Relaxed surfaces of WFeCl6 (Pmma)

Miller indices refer to the conventional cell with roughly a = 6.1 Å, b = 10.7 Å, c = 6.2 Å. A slab's termination, or an adsorbate's site, needn't be the most stable one. Unless it was free, the lattice is the bulk crystal's, which may come from another functional.

A (001) slab (24 Cl, 4 Fe and 4 W atoms), relaxed in r2SCAN+rVV10+U with the first 10 atoms held:
32
Lattice="6.0312 0 0 0 10.631 0 0 0 27.7586" pbc="T T F"
W 0 0 12.301
W 3.016 0 12.301
Cl 4.523 1.69 13.265
Cl 4.523 8.941 13.265
Cl 4.523 5.316 13.51
Cl 1.508 0 14.249
Cl 1.508 3.703 14.433
Cl 1.508 6.928 14.433
Fe 0 5.316 15.371
Fe 3.016 5.316 15.371
Cl 4.523 5.316 7.369
Cl 1.508 3.705 8.292
Cl 1.508 6.926 8.292
Fe 0 5.316 9.229
Fe 3.015 5.316 9.229
Cl 4.523 3.701 10.162
Cl 4.523 6.93 10.162
Cl 4.523 0 10.353
Cl 1.508 5.316 11.092
Cl 1.508 1.682 11.325
Cl 1.508 8.949 11.325
Cl 4.523 3.704 16.312
Cl 4.523 6.927 16.312
Cl 4.513 0 16.536
Cl 1.508 5.316 17.231
Cl 1.498 1.689 17.521
Cl 1.498 8.942 17.521
W 3.007 0 18.486
W 6.019 0 18.486
Cl 4.513 1.688 19.461
Cl 4.513 8.943 19.461
Cl 1.498 0 20.432

A (001) slab (24 Cl, 4 Fe and 4 W atoms), relaxed in r2SCAN+rVV10+U with the first 10 atoms held:
32
Lattice="6.0312 0 0 0 10.631 0 0 0 27.0191" pbc="T T F"
Cl 4.523 5.316 11.648
Cl 1.508 0 12.388
Cl 1.508 3.703 12.571
Cl 1.508 6.928 12.571
Fe 0 5.316 13.51
Fe 3.016 5.316 13.51
Cl 4.523 3.703 14.448
Cl 4.523 6.928 14.448
Cl 4.523 0 14.632
Cl 1.508 5.316 15.371
Cl 4.633 3.499 8.349
Cl 4.633 7.132 8.349
Cl 4.526 0 8.501
Fe 3.78 5.316 9.092
Cl 1.655 5.316 9.422
Cl 1.514 1.678 9.471
Cl 1.514 8.953 9.471
W 0.001 0 10.438
W 3.022 0 10.44
Cl 4.527 1.679 11.444
Cl 4.527 8.952 11.444
Cl 1.513 1.68 15.577
Cl 1.513 8.951 15.577
W 0.007 0 16.58
W 3.018 0 16.583
Cl 4.531 1.678 17.549
Cl 4.531 8.953 17.549
Cl 4.688 5.316 17.6
Fe 0.784 5.316 17.922
Cl 1.511 0 18.519
Cl 1.633 3.501 18.675
Cl 1.633 7.13 18.675

A (021) slab (48 Cl, 8 Fe and 8 W atoms), relaxed in r2SCAN+rVV10+U with the first 28 atoms held:
64
Lattice="6.0312 0 0 0 16.2418 0 0 0 32.5476" pbc="T T F"
Cl 4.523 10.095 13.122
W 0 4.642 13.298
W 3.016 4.642 13.298
Cl 1.508 15.43 13.473
Cl 1.508 2.806 13.945
Cl 4.523 13.676 14.088
Cl 1.508 6.114 14.572
Cl 4.523 0.606 14.702
Cl 4.523 4.264 15.207
Fe 0 15.083 15.307
Fe 3.016 15.083 15.307
Cl 1.508 9.661 15.407
Cl 1.508 13.318 15.912
Cl 4.523 7.811 16.041
Cl 1.508 0.249 16.525
Cl 4.523 11.118 16.669
Cl 4.523 14.737 17.14
W 0 9.283 17.316
W 3.016 9.283 17.316
Cl 1.508 3.83 17.492
Cl 1.508 7.448 17.963
Cl 4.523 2.076 18.107
Cl 1.508 10.756 18.591
Cl 4.523 5.248 18.72
Cl 4.523 8.906 19.225
Fe 0 3.483 19.326
Fe 3.016 3.483 19.326
Cl 1.508 14.303 19.426
Cl 1.512 0.342 7.338
Cl 4.528 14.75 7.977
Cl 4.528 1.819 8.593
W 0.003 16.226 9.251
W 3.022 16.226 9.251
Cl 1.508 10.766 9.456
Cl 1.512 14.391 9.895
Cl 4.524 9.031 10.068
Cl 1.512 1.463 10.516
Cl 4.524 12.197 10.672
Cl 4.528 15.861 11.164
Fe 0 10.435 11.288
Fe 3.016 10.435 11.288
Cl 1.508 5.016 11.386
Cl 1.508 8.673 11.903
Cl 4.523 3.173 12.019
Cl 1.508 11.848 12.501
Cl 4.523 6.474 12.644
Cl 1.508 1.721 19.937
Cl 4.523 12.463 20.064
Cl 1.508 4.884 20.551
Cl 4.523 15.774 20.706
Cl 4.523 3.137 21.156
W 0.001 13.935 21.339
W 3.015 13.935 21.339
Cl 1.505 8.45 21.516
Cl 1.508 12.1 21.989
Cl 4.52 6.687 22.129
Cl 1.508 15.403 22.619
Cl 4.52 9.861 22.747
Fe 3.012 8.094 23.347
Fe 6.028 8.094 23.348
Cl 4.523 13.573 23.253
Cl 1.505 6.332 23.953
Cl 1.505 9.494 24.574
Cl 4.52 7.737 25.175

A (010) slab (24 Cl, 4 Fe and 4 W atoms), relaxed in r2SCAN+rVV10+U with the first 12 atoms held:
32
Lattice="6.0312 0 0 0 6.1396 0 0 0 33.9898" pbc="T T F"
W 0 0 14.298
W 3.016 0 14.298
Cl 1.508 1.948 14.298
Cl 4.523 4.192 14.298
Cl 4.523 0.964 15.989
Cl 1.508 5.176 15.989
Cl 1.508 2.132 18.001
Cl 4.523 4.008 18.001
Cl 4.523 1.208 19.614
Fe 0 3.07 19.614
Fe 3.016 3.07 19.614
Cl 1.508 4.931 19.614
Cl 1.508 2.14 7.351
Cl 4.523 3.999 7.351
Cl 4.523 1.207 8.962
Fe 0 3.07 8.965
Fe 3.016 3.07 8.966
Cl 1.508 4.933 8.962
Cl 1.508 2.134 10.58
Cl 4.523 4.005 10.58
Cl 4.523 0.964 12.608
Cl 1.508 5.176 12.608
Cl 1.508 2.133 21.228
Cl 4.523 4.007 21.228
Cl 4.523 0.961 23.272
Cl 1.508 5.178 23.272
W 0 0 24.964
W 3.016 0 24.964
Cl 1.508 1.947 24.966
Cl 4.523 4.192 24.966
Cl 4.523 0.957 26.661
Cl 1.508 5.183 26.661
